Relaxed structures from a DFT study of Y on W's site at the 1/2⟨111⟩ screw dislocation in W (Im-3m)

They can include metastable forms and reference structures, such as a clean host or a free molecule. Learned potentials proposed many of the starting structures, and made any amorphous part.

The defect in the dipole's cell (W692Y), relaxed in PBEsol with the first 510 atoms held:
693
Lattice="27.0911 -24.573 1.3645 27.0911 24.573 -1.3645 0 0 8.1959" pbc="T T T"
W 27.739 21.22 -1.048
W 14.846 12.286 -0.56
W 38.057 12.286 -0.622
W 18.725 10.058 -0.394
W 34.188 10.056 -0.444
W 18.725 14.513 -0.394
W 34.188 14.516 -0.444
W 18.73 5.598 -0.292
W 22.596 7.825 -0.271
W 30.321 7.82 -0.297
W 26.46 10.053 -0.285
W 22.595 12.285 -0.315
W 30.324 12.285 -0.341
W 26.46 14.517 -0.285
W 22.596 16.746 -0.27
W 30.321 16.75 -0.297
W 30.312 3.35 -0.165
W 26.457 5.587 -0.202
W 26.457 18.983 -0.201
W 30.312 21.222 -0.164
W 18.73 1.13 -0.056
W 9.648 3.382 -0.082
W 22.593 3.359 -0.137
W 44.512 5.593 -0.102
W 26.447 1.117 -0.048
W 26.448 23.455 -0.047
W 40.648 3.377 0.072
W 9.663 7.834 0.073
W 18.719 -3.354 0.215
W 34.16 -3.37 0.227
W 14.889 -1.138 0.218
W 38.027 -1.144 0.23
W 40.638 7.83 0.151
W 47.11 -3.366 0.29
W 13.558 5.616 0.33
W 13.552 10.061 0.293
W 4.501 -1.111 0.377
W 43.255 -1.134 0.372
W 50.966 -1.122 0.412
W 36.764 5.599 0.416
W 36.767 10.057 0.356
W 36.767 14.515 0.355
W 14.84 -5.6 0.491
W 8.349 1.134 0.536
W 47.103 1.11 0.531
W 17.436 7.83 0.506
W 32.897 7.823 0.546
W 17.432 12.285 0.46
W 32.9 12.285 0.502
W 32.897 16.749 0.546
W 38.052 -10.062 0.614
W 38.046 -5.617 0.577
W 21.306 10.056 0.584
W 29.036 10.053 0.603
W 25.172 12.285 0.616
W 21.306 14.514 0.584
W 29.035 14.518 0.603
W 13.577 1.143 0.677
W 36.715 1.137 0.689
W 17.444 3.369 0.681
W 32.885 3.353 0.693
W 21.307 5.595 0.679
W 29.031 5.586 0.688
W 25.172 7.822 0.658
W 25.172 16.748 0.659
W 21.307 18.976 0.68
W 29.031 18.985 0.689
W 10.966 -7.831 0.756
W 41.941 -7.835 0.835
W 10.956 -3.378 0.835
W 25.167 3.355 0.781
W 43.236 3.365 0.773
W 25.166 21.217 0.783
W 21.302 1.125 0.865
W 29.02 1.113 0.852
W 8.365 5.604 0.854
W 43.219 7.826 0.924
W 7.092 -5.594 1.009
W 41.956 -3.383 0.989
W 17.446 -1.116 1.026
W 25.157 -1.118 0.955
W 32.874 -1.131 0.963
W 45.821 -5.601 1.074
W 39.346 1.143 1.141
W 12.257 3.415 1.137
W 39.347 5.603 1.138
W 12.257 7.837 1.137
W 39.348 10.059 1.138
W 49.684 -3.36 1.23
W 7.067 -1.116 1.246
W 17.422 -5.593 1.263
W 36.739 -3.383 1.285
W 45.821 -1.131 1.311
W 16.141 10.059 1.327
W 35.477 12.286 1.317
W 16.141 14.512 1.328
W 36.754 -7.834 1.438
W 13.556 -3.378 1.437
W 3.211 1.126 1.408
W 49.675 1.114 1.422
W 16.149 5.603 1.419
W 35.477 7.826 1.351
W 35.476 16.746 1.351
W 13.547 -12.287 1.528
W 13.547 -7.831 1.515
W 35.459 3.365 1.501
W 20.017 7.828 1.501
W 23.884 10.054 1.53
W 31.611 10.053 1.461
W 20.015 12.285 1.454
W 27.748 12.285 1.518
W 23.884 14.516 1.531
W 31.611 14.518 1.461
W 20.017 16.743 1.502
W 10.935 1.141 1.594
W 41.98 1.137 1.584
W 7.069 3.37 1.591
W 45.81 3.354 1.582
W 23.882 5.591 1.617
W 31.605 5.588 1.551
W 27.747 7.82 1.56
W 27.747 16.75 1.561
W 23.882 18.98 1.618
W 31.605 18.983 1.552
W 40.643 -10.062 1.658
W 40.648 -5.617 1.696
W 16.163 1.133 1.737
W 31.592 1.111 1.744
W 20.019 3.365 1.655
W 27.739 3.351 1.683
W 27.739 21.22 1.684
W 9.673 -5.6 1.781
W 23.876 1.121 1.778
W 27.728 -23.452 1.859
W 44.527 -7.831 1.871
W 20.012 -1.111 1.896
W 27.729 -1.121 1.861
W 35.441 -1.134 1.903
W 10.956 5.617 1.943
W 41.931 5.599 1.859
W 41.928 10.058 1.919
W 44.535 -3.37 2.048
W 40.669 -1.142 2.046
W 5.793 -3.355 2.058
W 16.145 -3.365 2.138
W 9.624 -1.138 2.056
W 38.057 7.83 2.124
W 38.057 12.286 2.11
W 35.455 -5.603 2.22
W 1.929 -1.114 2.218
W 48.393 -1.127 2.232
W 38.048 3.378 2.202
W 14.85 7.834 2.201
W 14.846 12.286 2.172
W 16.128 -7.826 2.288
W 5.783 1.13 2.329
W 52.247 1.117 2.321
W 18.725 10.058 2.338
W 34.188 10.056 2.288
W 18.725 14.513 2.338
W 34.188 14.516 2.288
W 44.537 1.116 2.394
W 14.865 3.382 2.354
W 18.73 5.598 2.44
W 34.182 5.592 2.377
W 30.321 7.82 2.435
W 26.46 10.053 2.447
W 22.595 12.285 2.417
W 30.324 12.285 2.391
W 26.46 14.517 2.447
W 30.321 16.75 2.435
W 39.348 -12.287 2.501
W 12.256 -10.059 2.502
W 39.347 -7.838 2.502
W 12.257 -5.603 2.502
W 39.347 -3.416 2.502
W 12.258 -1.144 2.499
W 26.457 5.587 2.53
W 22.596 7.825 2.461
W 22.596 16.746 2.462
W 26.457 18.983 2.531
W 34.158 1.115 2.613
W 9.648 3.382 2.65
W 22.593 3.359 2.595
W 30.312 3.35 2.567
W 44.512 5.593 2.63
W 30.312 21.222 2.568
W 18.73 1.13 2.676
W 26.447 1.117 2.684
W 26.448 23.455 2.685
W 43.239 -5.604 2.786
W 22.584 -1.114 2.787
W 30.302 -1.126 2.774
W 40.648 3.377 2.804
W 9.663 7.834 2.805
W 8.368 -3.366 2.867
W 18.719 -3.354 2.947
W 40.638 7.83 2.883
W 34.16 -3.37 2.959
W 47.11 -3.366 3.022
W 14.889 -1.138 2.95
W 38.027 -1.144 2.962
W 13.552 10.061 3.025
W 4.501 -1.111 3.109
W 43.255 -1.134 3.104
W 50.966 -1.122 3.144
W 13.558 5.616 3.062
W 36.764 5.599 3.148
W 36.767 10.057 3.088
W 36.767 14.515 3.087
W 14.84 -5.6 3.223
W 17.436 7.83 3.238
W 17.432 12.285 3.192
W 32.9 12.285 3.234
W 38.052 -14.512 3.345
W 14.837 -10.058 3.283
W 38.052 -10.062 3.346
W 38.046 -5.617 3.309
W 8.349 1.134 3.268
W 47.103 1.11 3.263
W 32.897 7.823 3.278
W 21.306 10.056 3.316
W 29.036 10.053 3.335
W 25.172 12.285 3.348
W 21.306 14.514 3.316
W 29.035 14.518 3.335
W 32.897 16.749 3.278
W 13.577 1.143 3.409
W 36.715 1.138 3.421
W 17.444 3.369 3.413
W 32.885 3.353 3.425
W 21.307 5.595 3.411
W 29.031 5.586 3.42
W 25.172 7.822 3.39
W 25.172 16.748 3.391
W 21.307 18.976 3.412
W 29.031 18.985 3.421
W 10.966 -7.831 3.488
W 25.167 3.355 3.513
W 43.236 3.365 3.505
W 25.166 21.217 3.515
W 41.941 -7.835 3.567
W 10.956 -3.378 3.567
W 21.302 1.125 3.597
W 29.02 1.113 3.584
W 8.365 5.604 3.586
W 7.092 -5.594 3.741
W 41.956 -3.383 3.721
W 25.157 -1.118 3.687
W 32.874 -1.131 3.695
W 43.219 7.826 3.656
W 45.821 -5.601 3.806
W 17.446 -1.116 3.758
W 39.346 1.143 3.873
W 12.257 3.415 3.869
W 39.347 5.603 3.87
W 12.257 7.837 3.869
W 39.348 10.059 3.87
W 17.422 -5.593 3.995
W 36.739 -3.383 4.017
W 49.684 -3.36 3.962
W 7.067 -1.116 3.978
W 45.821 -1.131 4.042
W 35.477 12.286 4.049
W 3.211 1.126 4.14
W 35.477 7.826 4.083
W 16.141 10.059 4.059
W 16.141 14.512 4.06
W 35.476 16.746 4.083
W 13.547 -7.831 4.247
W 36.754 -7.834 4.17
W 13.556 -3.378 4.169
W 49.675 1.114 4.154
W 35.459 3.365 4.233
W 16.149 5.603 4.151
W 20.017 7.828 4.233
W 31.611 10.053 4.193
W 20.015 12.285 4.186
W 31.611 14.518 4.193
W 20.017 16.743 4.234
W 13.547 -12.287 4.26
W 10.935 1.141 4.326
W 41.98 1.137 4.316
W 7.069 3.37 4.323
W 45.811 3.354 4.314
W 23.882 5.591 4.349
W 31.605 5.588 4.283
W 27.747 7.82 4.292
W 23.884 10.054 4.262
W 27.748 12.285 4.25
W 23.884 14.516 4.263
W 27.747 16.75 4.293
W 31.605 18.983 4.283
W 40.643 -10.062 4.39
W 40.648 -5.617 4.428
W 20.019 3.365 4.387
W 27.739 3.351 4.415
W 23.882 18.98 4.35
W 27.739 21.22 4.416
W 9.673 -5.6 4.513
W 16.163 1.133 4.469
W 23.876 1.121 4.51
W 31.592 1.111 4.475
W 27.728 -23.452 4.591
W 44.527 -7.831 4.603
W 20.012 -1.111 4.628
W 27.729 -1.121 4.593
W 35.441 -1.134 4.635
W 41.931 5.599 4.591
W 10.956 5.617 4.675
W 41.928 10.058 4.651
W 5.793 -3.355 4.79
W 44.535 -3.37 4.78
W 9.624 -1.138 4.788
W 40.669 -1.142 4.778
W 38.057 12.286 4.842
W 16.145 -3.365 4.87
W 38.048 3.378 4.934
W 14.85 7.834 4.933
W 38.057 7.83 4.856
W 14.846 12.286 4.904
W 16.128 -7.827 5.02
W 35.455 -5.603 4.952
W 1.929 -1.114 4.95
W 48.393 -1.127 4.964
W 34.188 10.056 5.02
W 34.188 14.516 5.02
W 5.783 1.13 5.061
W 44.537 1.116 5.126
W 52.247 1.117 5.053
W 14.865 3.382 5.086
W 34.182 5.592 5.109
W 18.725 10.058 5.07
W 22.595 12.285 5.149
W 30.324 12.285 5.123
W 18.725 14.513 5.07
W 39.348 -12.287 5.233
W 12.256 -10.059 5.234
W 39.347 -7.838 5.234
W 12.257 -5.603 5.234
W 39.347 -3.416 5.234
W 12.258 -1.144 5.231
W 18.73 5.598 5.172
W 22.596 7.825 5.193
W 30.321 7.82 5.167
W 26.46 10.053 5.179
W 26.46 14.517 5.179
W 22.596 16.746 5.194
W 30.321 16.75 5.167
W 34.158 1.115 5.345
W 22.593 3.359 5.327
W 30.312 3.35 5.299
W 26.457 5.587 5.262
W 26.457 18.983 5.263
W 30.312 21.222 5.3
W 18.73 1.13 5.408
W 26.447 1.117 5.416
W 9.648 3.382 5.382
W 44.512 5.593 5.362
W 26.448 23.455 5.417
W 43.239 -5.604 5.518
W 22.584 -1.114 5.519
W 30.302 -1.126 5.506
W 40.648 3.377 5.536
W 9.663 7.834 5.537
W 8.368 -3.366 5.599
W 40.638 7.83 5.615
W 18.719 -3.354 5.679
W 34.16 -3.37 5.691
W 14.889 -1.138 5.682
W 38.027 -1.144 5.694
W 47.11 -3.366 5.754
W 4.501 -1.111 5.841
W 43.255 -1.134 5.836
W 13.558 5.616 5.794
W 13.552 10.061 5.757
W 36.767 10.057 5.819
W 36.767 14.515 5.819
W 50.966 -1.122 5.876
W 36.764 5.599 5.88
W 17.432 12.285 5.924
W 14.837 -10.058 6.015
W 14.84 -5.6 5.955
W 38.046 -5.617 6.041
W 8.349 1.134 6
W 47.103 1.11 5.995
W 17.436 7.83 5.97
W 32.897 7.823 6.01
W 21.306 10.056 6.048
W 32.9 12.285 5.966
W 21.306 14.514 6.048
W 32.897 16.749 6.01
W 38.052 -14.512 6.077
W 38.052 -10.062 6.078
W 13.577 1.143 6.141
W 17.444 3.369 6.145
W 21.307 5.595 6.143
W 25.172 7.822 6.122
W 29.036 10.053 6.067
W 25.172 12.285 6.08
W 29.035 14.518 6.067
W 25.172 16.748 6.123
W 21.307 18.976 6.144
W 10.966 -7.831 6.22
W 36.715 1.138 6.153
W 25.167 3.355 6.245
W 32.885 3.353 6.157
W 43.236 3.365 6.237
W 29.031 5.586 6.152
W 29.031 18.985 6.153
W 25.166 21.217 6.247
W 41.941 -7.835 6.299
W 10.956 -3.378 6.299
W 21.302 1.125 6.329
W 29.02 1.113 6.316
W 8.365 5.604 6.318
W 25.157 -1.118 6.419
W 32.874 -1.131 6.427
W 43.219 7.826 6.388
W 7.092 -5.594 6.473
W 45.821 -5.601 6.538
W 41.956 -3.383 6.453
W 17.446 -1.116 6.49
W 39.346 1.143 6.604
W 12.257 3.415 6.601
W 39.347 5.603 6.602
W 12.257 7.837 6.601
W 39.348 10.059 6.602
W 17.422 -5.593 6.727
W 36.739 -3.383 6.749
W 49.684 -3.36 6.693
W 7.067 -1.116 6.71
W 45.821 -1.131 6.774
W 35.477 7.826 6.815
W 16.141 10.059 6.791
W 35.477 12.286 6.781
W 16.141 14.512 6.792
W 35.476 16.746 6.815
W 36.754 -7.834 6.902
W 13.556 -3.378 6.901
W 3.211 1.126 6.872
W 49.675 1.114 6.886
W 16.149 5.603 6.883
W 31.611 10.053 6.925
W 20.015 12.285 6.918
W 31.611 14.518 6.926
W 13.547 -12.287 6.992
W 13.547 -7.831 6.979
W 41.98 1.137 7.048
W 35.459 3.365 6.965
W 45.81 3.354 7.046
W 31.605 5.588 7.015
W 20.017 7.828 6.965
W 27.747 7.82 7.024
W 23.884 10.054 6.994
W 27.748 12.285 6.982
W 23.884 14.516 6.995
W 20.017 16.743 6.966
W 27.747 16.75 7.025
W 31.605 18.983 7.016
W 40.643 -10.062 7.122
W 10.935 1.141 7.058
W 7.069 3.37 7.055
W 20.019 3.365 7.119
W 27.739 3.351 7.147
W 23.882 5.591 7.081
W 23.882 18.98 7.082
W 9.673 -5.6 7.245
W 40.648 -5.617 7.16
W 16.163 1.133 7.201
W 23.876 1.121 7.242
W 31.592 1.111 7.208
W 27.728 -23.452 7.323
W 44.527 -7.831 7.335
W 27.729 -1.121 7.325
W 41.931 5.599 7.323
W 20.012 -1.111 7.36
W 35.441 -1.134 7.367
W 10.956 5.617 7.407
W 41.928 10.058 7.383
W 5.793 -3.355 7.522
W 44.535 -3.37 7.512
W 9.624 -1.138 7.52
W 40.669 -1.142 7.51
W 16.145 -3.365 7.602
W 38.057 7.83 7.588
W 35.455 -5.603 7.684
W 1.929 -1.114 7.682
W 48.393 -1.127 7.696
W 38.048 3.378 7.666
W 14.85 7.834 7.665
W 16.128 -7.827 7.752
W 5.783 1.13 7.793
W 52.247 1.117 7.785
W 14.865 3.382 7.819
W 34.182 5.592 7.841
W 44.537 1.116 7.858
W 39.348 -12.287 7.966
W 12.256 -10.059 7.966
W 39.347 -7.838 7.966
W 12.257 -5.603 7.966
W 39.347 -3.416 7.966
W 12.258 -1.144 7.963
W 34.158 1.115 8.077
W 43.239 -5.604 8.25
W 30.302 -1.126 8.238
W 8.368 -3.366 8.331
W 22.584 -1.114 8.251
W 14.837 -10.058 8.748
W 38.052 -14.512 8.809
W 4.496 3.362 0.618
W 47.088 5.587 0.723
W 29.012 -3.356 1.045
W 25.146 -18.991 1.106
W 25.145 -5.581 1.107
W 21.291 -3.349 1.071
W 32.876 -18.975 1.199
W 21.278 -16.757 1.202
W 29.011 -16.749 1.181
W 25.131 -14.539 1.176
W 29.035 -12.286 1.209
W 25.131 -10.032 1.176
W 21.278 -7.816 1.203
W 29.011 -7.823 1.182
W 32.876 -5.597 1.2
W 32.887 -14.515 1.3
W 21.275 -12.286 1.251
W 32.887 -10.057 1.3
W 17.413 -14.517 1.352
W 17.413 -10.056 1.351
W 36.761 -12.287 1.468
W 23.864 -21.223 1.955
W 27.723 -18.985 2.022
W 27.723 -5.587 2.023
W 31.587 -3.362 1.984
W 23.864 -3.349 1.955
W 23.85 -16.765 2.071
W 31.591 -16.747 2.139
W 27.75 -14.57 2.086
W 23.793 -12.286 2.103
W 27.75 -10.001 2.087
W 23.85 -7.807 2.071
W 31.592 -7.825 2.14
W 19.997 -5.586 2.088
W 19.988 -14.52 2.179
W 31.606 -12.286 2.179
W 19.988 -10.052 2.179
W 35.467 -14.513 2.312
W 16.123 -12.286 2.323
W 35.467 -10.06 2.312
W 48.382 3.348 2.437
W 26.438 -21.22 2.856
W 26.438 -3.352 2.857
W 22.571 -18.989 2.951
W 30.299 -18.98 2.958
W 26.433 -16.764 2.979
W 22.555 -14.526 3.036
Y 26.432 -12.286 3.023
W 22.555 -10.046 3.036
W 26.433 -7.808 2.98
W 22.571 -5.583 2.952
W 30.299 -5.593 2.959
W 18.704 -16.751 3.093
W 34.171 -16.744 3.133
W 30.311 -14.522 3.055
W 18.7 -12.286 3.136
W 30.311 -10.049 3.056
W 18.704 -7.822 3.093
W 34.171 -7.829 3.134
W 34.176 -12.286 3.18
W 4.495 3.364 3.35
W 47.088 5.587 3.454
W 29.012 -21.216 3.774
W 25.147 -18.989 3.838
W 25.147 -5.583 3.839
W 29.012 -3.357 3.776
W 21.291 -3.348 3.803
W 32.876 -18.975 3.93
W 21.279 -16.755 3.935
W 29.017 -16.76 3.916
W 25.112 -14.571 3.942
W 25.112 -10 3.942
W 21.279 -7.818 3.935
W 29.017 -7.812 3.917
W 32.876 -5.597 3.931
W 32.884 -14.516 4.032
W 21.264 -12.286 3.988
W 29.071 -12.286 3.979
W 32.884 -10.057 4.032
W 17.413 -14.517 4.083
W 17.413 -10.056 4.083
W 36.762 -12.287 4.199
W 23.865 -21.224 4.686
W 31.586 -3.364 4.716
W 23.864 -3.349 4.687
W 27.724 -18.987 4.754
W 23.855 -16.755 4.806
W 23.856 -7.817 4.807
W 19.997 -5.586 4.819
W 27.724 -5.585 4.755
W 31.592 -16.749 4.871
W 19.986 -14.52 4.911
W 27.733 -14.538 4.855
W 23.83 -12.286 4.868
W 31.593 -12.286 4.914
W 19.986 -10.052 4.911
W 27.733 -10.034 4.855
W 31.593 -7.823 4.872
W 35.467 -14.514 5.043
W 35.467 -10.059 5.043
W 16.125 -12.286 5.054
W 48.382 3.349 5.17
W 26.438 -21.22 5.588
W 26.438 -3.353 5.59
W 22.569 -18.993 5.681
W 30.3 -18.982 5.692
W 26.437 -16.765 5.716
W 26.437 -7.806 5.717
W 22.569 -5.579 5.682
W 30.301 -5.59 5.693
W 18.705 -16.751 5.826
W 22.553 -14.523 5.773
W 30.311 -14.526 5.793
W 26.432 -12.286 5.817
W 22.553 -10.048 5.774
W 30.311 -10.045 5.794
W 18.705 -7.822 5.826
W 34.171 -16.744 5.866
W 18.697 -12.286 5.87
W 34.181 -12.286 5.911
W 34.171 -7.829 5.866
W 4.495 3.363 6.082
W 47.087 5.586 6.187
W 29.012 -21.217 6.506
W 29.012 -3.356 6.508
W 21.291 -3.349 6.535
W 25.145 -18.99 6.568
W 29.015 -16.756 6.646
W 29.015 -7.816 6.647
W 25.145 -5.582 6.569
W 32.877 -18.976 6.662
W 21.279 -16.757 6.665
W 25.134 -14.533 6.655
W 21.269 -12.286 6.718
W 29.029 -12.286 6.689
W 25.134 -10.038 6.655
W 21.279 -7.815 6.665
W 32.877 -5.596 6.663
W 17.412 -14.518 6.815
W 32.886 -14.514 6.762
W 17.412 -10.055 6.814
W 32.886 -10.058 6.763
W 36.761 -12.287 6.931
W 23.865 -21.225 7.419
W 31.586 -3.363 7.449
W 23.864 -3.348 7.42
W 27.725 -18.986 7.488
W 23.852 -16.761 7.536
W 23.852 -7.811 7.537
W 27.725 -5.586 7.489
W 31.591 -16.749 7.604
W 19.986 -14.519 7.644
W 27.729 -14.533 7.571
W 23.836 -12.286 7.584
W 31.602 -12.286 7.645
W 19.986 -10.053 7.645
W 27.729 -10.038 7.571
W 31.591 -7.823 7.605
W 19.996 -5.586 7.552
W 35.468 -14.514 7.776
W 16.125 -12.286 7.787
W 35.468 -10.059 7.776
W 48.382 3.349 7.902
W 26.438 -21.22 8.319
W 26.438 -3.353 8.321
W 22.57 -18.991 8.413
W 30.301 -18.984 8.424
W 26.429 -16.765 8.437
W 26.43 -12.286 8.425
W 26.429 -7.806 8.438
W 22.57 -5.581 8.414
W 30.301 -5.589 8.424
W 22.556 -14.53 8.494
W 30.315 -14.52 8.514
W 30.315 -10.052 8.514
W 22.556 -10.042 8.494
W 18.705 -16.751 8.557
W 34.171 -16.744 8.597
W 18.695 -12.286 8.602
W 34.18 -12.286 8.642
W 18.705 -7.822 8.557
W 34.171 -7.829 8.597
W 29.012 -21.216 9.239

The defect in the perfect supercell (W215Y), relaxed in PBEsol with the first 36 atoms held:
216
Lattice="20.6059 0 -0.9107 11.5908 20.0759 0 0 0 8.1959" pbc="T T T"
W 7.727 8.923 0
W 11.591 11.153 0
W 23.182 13.384 0
W 19.318 15.615 0
W 10.303 8.923 0.911
W 6.439 11.153 0.911
W 18.03 13.384 0.911
W 21.894 15.615 0.911
W 9.015 6.692 1.821
W 9.015 11.153 1.821
W 20.606 13.384 1.821
W 20.606 17.845 1.821
W 7.727 8.923 2.732
W 11.591 11.153 2.732
W 23.182 13.384 2.732
W 19.318 15.615 2.732
W 10.303 8.923 3.643
W 6.439 11.153 3.643
W 18.03 13.384 3.643
W 21.894 15.615 3.643
W 9.015 6.692 4.553
W 9.015 11.153 4.553
W 20.606 13.384 4.553
W 20.606 17.845 4.553
W 7.727 8.923 5.464
W 11.591 11.153 5.464
W 23.182 13.384 5.464
W 19.318 15.615 5.464
W 10.303 8.923 6.375
W 6.439 11.153 6.375
W 18.03 13.384 6.375
W 21.894 15.615 6.375
W 9.015 6.692 7.285
W 9.015 11.153 7.285
W 20.606 13.384 7.285
W 20.606 17.845 7.285
W 7.729 -0.001 0
W 3.88 2.231 -0.008
W 11.589 2.231 -0.002
Y 19.318 2.232 -0.001
W 7.729 4.462 0
W 15.441 4.47 0
W 3.867 6.696 0.001
W 11.588 6.694 0
W 19.318 6.705 0
W 15.453 8.926 0.001
W 23.183 8.925 -0.001
W 19.318 11.156 0
W 7.726 13.381 0
W 15.456 13.382 0
W 11.591 15.61 0.001
W 27.044 15.612 0.001
W 15.459 17.842 0.001
W 23.18 17.844 -0.001
W 27.032 20.07 0
W 10.301 -0.001 0.91
W 6.441 2.23 0.912
W 14.15 2.231 0.918
W 2.59 4.468 0.91
W 10.301 4.462 0.91
W 17.999 4.515 0.93
W 6.442 6.693 0.911
W 14.162 6.695 0.909
W 21.901 6.705 0.917
W 18.03 8.927 0.909
W 14.165 11.155 0.91
W 21.895 11.156 0.911
W 10.303 13.382 0.91
W 25.757 13.383 0.91
W 14.168 15.612 0.91
W 10.303 17.832 0.91
W 18.033 17.843 0.911
W 25.754 17.842 0.909
W 29.589 20.024 0.931
W 14.18 20.068 0.91
W 5.156 -0.002 1.82
W 12.872 -0.001 1.823
W 1.35 2.231 1.841
W 9.017 2.231 1.82
W 16.717 2.231 1.835
W 5.156 4.463 1.82
W 12.872 4.463 1.823
W 20.619 4.483 1.836
W 16.74 6.695 1.817
W 5.153 8.925 1.821
W 12.876 8.925 1.821
W 20.608 8.929 1.822
W 16.742 11.155 1.821
W 24.47 11.155 1.821
W 12.879 13.382 1.821
W 9.014 15.61 1.82
W 16.744 15.612 1.821
W 24.468 15.613 1.82
W 12.887 17.832 1.828
W 28.33 17.842 1.817
W 7.73 -0.001 2.731
W 3.867 2.23 2.728
W 11.584 2.231 2.732
W 7.729 4.462 2.731
W 15.438 4.466 2.737
W 3.868 6.697 2.733
W 11.588 6.694 2.732
W 19.322 6.708 2.737
W 15.45 8.929 2.731
W 23.185 8.928 2.733
W 19.319 11.155 2.732
W 7.727 13.381 2.731
W 15.454 13.384 2.732
W 11.592 15.61 2.733
W 27.041 15.608 2.732
W 15.46 17.84 2.733
W 23.18 17.844 2.732
W 11.603 20.056 2.747
W 27.029 20.072 2.737
W 19.317 2.231 2.794
W 10.301 -0.001 3.642
W 6.447 2.231 3.642
W 14.156 2.231 3.647
W 2.588 4.473 3.647
W 10.3 4.463 3.642
W 18.021 4.477 3.643
W 6.442 6.693 3.643
W 14.163 6.697 3.64
W 21.901 6.701 3.647
W 18.028 8.927 3.64
W 14.166 11.155 3.643
W 21.895 11.157 3.642
W 10.303 13.382 3.643
W 25.757 13.383 3.642
W 14.169 15.61 3.644
W 10.305 17.83 3.649
W 18.032 17.844 3.643
W 25.753 17.84 3.64
W 14.178 20.065 3.648
W 29.611 20.061 3.644
W 16.737 6.701 4.548
W 28.327 17.837 4.548
W 5.158 0 4.551
W 12.873 0 4.555
W 1.307 2.231 4.553
W 9.015 2.231 4.553
W 16.723 2.231 4.552
W 5.158 4.461 4.551
W 12.872 4.462 4.555
W 20.616 4.477 4.551
W 5.154 8.925 4.553
W 12.876 8.925 4.554
W 20.61 8.928 4.556
W 16.742 11.156 4.553
W 24.47 11.154 4.554
W 12.879 13.381 4.553
W 9.012 15.61 4.55
W 16.745 15.612 4.553
W 24.467 15.612 4.554
W 12.884 17.837 4.559
W 19.319 2.232 5.401
W 7.73 -0.002 5.464
W 3.875 2.231 5.459
W 11.583 2.231 5.464
W 7.73 4.463 5.464
W 15.443 4.472 5.458
W 3.868 6.697 5.466
W 11.588 6.693 5.464
W 19.316 6.707 5.457
W 15.451 8.927 5.463
W 23.186 8.93 5.464
W 19.319 11.155 5.463
W 7.726 13.38 5.464
W 15.455 13.383 5.464
W 11.593 15.61 5.467
W 27.042 15.61 5.463
W 15.458 17.84 5.467
W 23.18 17.845 5.463
W 11.6 20.061 5.463
W 27.033 20.065 5.458
W 10.301 0 6.375
W 6.446 2.23 6.374
W 14.163 2.231 6.378
W 2.592 4.466 6.369
W 10.301 4.462 6.375
W 18.018 4.483 6.358
W 6.442 6.694 6.374
W 14.161 6.697 6.373
W 21.897 6.695 6.378
W 18.029 8.928 6.373
W 14.166 11.153 6.375
W 21.894 11.156 6.375
W 10.302 13.382 6.374
W 25.757 13.382 6.375
W 14.17 15.608 6.375
W 10.299 17.83 6.369
W 18.032 17.843 6.374
W 25.753 17.841 6.373
W 14.183 20.071 6.369
W 29.608 20.055 6.359
W 5.158 -0.002 7.284
W 12.875 -0.002 7.286
W 1.313 2.231 7.27
W 9.013 2.231 7.286
W 16.68 2.231 7.265
W 5.158 4.463 7.283
W 12.874 4.463 7.286
W 20.638 4.514 7.264
W 16.734 6.706 7.278
W 5.154 8.924 7.286
W 12.877 8.925 7.285
W 20.607 8.927 7.286
W 16.742 11.156 7.285
W 24.47 11.155 7.286
W 12.879 13.382 7.286
W 9.013 15.609 7.284
W 16.745 15.612 7.286
W 24.468 15.613 7.285
W 12.881 17.843 7.289
W 28.326 17.833 7.278
W 11.622 20.024 8.175
